Relaxed structures: InAs/Zn0.25Cd0.5Mg0.25Se on InAs(110)

Each layer is strained to the substrate's lattice, and an alloy is one quasirandom cell.

Bulk Zn0.25Cd0.5Mg0.25Se, strained in its (110) plane (8 Cd, 4 Mg, 16 Se and 4 Zn atoms), relaxed in r2SCAN+rVV10:
32
Lattice="8.6069 0 0 0 12.172 0 0 0 8.2322" pbc="T T T"
Se 6.451 4.629 1.033
Se 2.032 10.576 1.036
Se 2.153 4.474 1.126
Cd 0.057 6.109 1.06
Cd 4.242 6.115 1.057
Se 6.582 10.754 1.089
Zn 0.053 12.129 1.06
Cd 4.254 12.086 1.064
Se 0.132 1.477 3.033
Se 4.185 1.569 3.145
Zn 2.141 2.975 3.076
Cd 6.483 2.956 3.091
Se 0.064 7.748 3.144
Se 4.226 7.834 3.08
Zn 2.11 9.161 3.095
Mg 6.482 9.153 3.087
Se 2.095 4.504 5.027
Se 6.505 4.665 5.141
Mg 0.056 6.098 5.115
Cd 4.242 6.102 5.112
Se 6.456 10.746 5.081
Mg 0.041 12.106 5.122
Mg 4.249 12.076 5.117
Se 2.136 10.565 5.152
Se 4.313 1.454 7.148
Cd 2.139 2.958 7.189
Cd 6.488 2.975 7.198
Se 0.123 7.676 7.153
Se 4.179 7.761 7.206
Cd 6.486 9.148 7.204
Zn 2.114 9.154 7.21
Se 0.012 1.365 7.262

A superlattice of the two layers (32 As, 16 Cd, 32 In, 8 Mg, 32 Se and 8 Zn atoms), relaxed in r2SCAN:
128
Lattice="8.6069 0 0 0 12.172 0 0 0 33.6782" pbc="T T T"
As 2.15 10.59 0.956
As 2.153 4.593 1.066
As 6.455 4.631 1.06
As 6.457 10.668 1.096
In 0.023 12.121 1.148
In 0.018 6.1 1.161
In 4.286 6.102 1.166
In 4.28 12.117 1.154
As 0.006 1.585 3.212
As 4.3 1.583 3.213
In 2.154 3.115 3.233
In 6.455 3.118 3.21
As 0.004 7.682 3.249
In 2.154 9.205 3.197
As 4.303 7.682 3.258
In 6.457 9.198 3.258
In 0.003 0.067 5.377
In 4.304 0.065 5.373
As 2.154 4.615 5.399
As 6.457 4.61 5.386
In 0.002 6.136 5.384
In 4.305 6.137 5.393
As 2.153 10.714 5.363
As 6.458 10.718 5.404
As 0.004 1.573 7.543
As 4.305 1.577 7.53
In 2.153 3.095 7.55
In 6.459 3.094 7.54
As 0.003 7.666 7.528
As 4.306 7.667 7.537
In 2.154 9.19 7.522
In 6.459 9.188 7.545
In 0.005 0.056 9.702
In 4.305 0.053 9.678
As 2.154 4.62 9.699
As 6.459 4.624 9.686
In 0.005 6.143 9.676
In 4.305 6.141 9.685
As 2.155 10.702 9.687
As 6.458 10.707 9.696
As 4.307 1.586 11.818
In 6.459 3.107 11.84
As 0.004 7.66 11.825
As 4.306 7.653 11.839
In 2.156 9.183 11.845
In 6.458 9.178 11.84
As 0.004 1.584 11.856
In 2.155 3.108 11.858
In 0.002 0.077 14.022
In 4.309 0.075 13.971
As 2.153 4.622 14.025
As 6.464 4.617 14.004
In 0.003 6.149 13.98
In 4.31 6.155 14.01
As 2.154 10.731 13.985
As 6.46 10.726 13.971
As 4.31 1.533 16.141
In 2.133 2.978 16.084
In 6.486 2.987 16.073
As 0.008 7.636 16.137
In 2.139 9.146 16.079
In 6.478 9.146 16.061
As 4.305 7.677 16.153
As 0.007 1.449 16.267
Se 6.453 4.534 18.24
Cd 0.046 6.08 18.226
Cd 4.253 6.084 18.215
Se 6.577 10.7 18.25
Cd 4.274 12.135 18.218
Zn 0.033 12.156 18.231
Se 2.152 4.416 18.342
Se 2.036 10.615 18.342
Se 0.122 1.419 20.275
Zn 2.138 2.907 20.305
Cd 6.48 2.888 20.325
Se 4.222 7.775 20.281
Zn 2.104 9.1 20.338
Mg 6.474 9.09 20.268
Se 4.185 1.515 20.389
Se 0.055 7.69 20.358
Se 2.086 4.466 22.229
Se 6.504 4.627 22.344
Mg 0.049 6.056 22.33
Cd 4.239 6.059 22.32
Se 6.449 10.688 22.258
Mg 0.035 12.034 22.337
Mg 4.252 12.027 22.342
Se 2.138 10.52 22.376
Se 4.311 1.404 24.368
Cd 2.133 2.907 24.385
Cd 6.487 2.93 24.398
Se 0.118 7.626 24.368
Se 4.176 7.712 24.417
Zn 2.11 9.104 24.421
Cd 6.481 9.101 24.397
Se 0.005 1.309 24.46
Se 6.449 4.577 26.47
Cd 0.054 6.06 26.513
Cd 4.24 6.067 26.502
Se 2.029 10.53 26.472
Se 6.575 10.695 26.524
Cd 4.252 12.039 26.52
Zn 0.046 12.072 26.489
Se 2.151 4.42 26.557
Se 0.13 1.415 28.461
Zn 2.139 2.915 28.508
Cd 6.486 2.899 28.527
Se 4.224 7.787 28.525
Zn 2.106 9.112 28.524
Mg 6.476 9.099 28.523
Se 4.186 1.512 28.612
Se 0.057 7.7 28.603
Se 2.087 4.458 30.433
Cd 4.237 6.035 30.537
Se 6.451 10.682 30.519
Mg 0.04 12.027 30.524
Se 6.505 4.625 30.555
Mg 0.054 6.043 30.564
Se 2.143 10.502 30.581
Mg 4.251 12.02 30.577
Se -0.001 1.409 32.585
Se 4.304 1.421 32.615
Se 0.124 7.616 32.626
Cd 2.149 3.013 32.672
Cd 6.46 3.024 32.688
Se 4.187 7.656 32.666
Zn 2.139 9.122 32.672
Cd 6.473 9.116 32.684
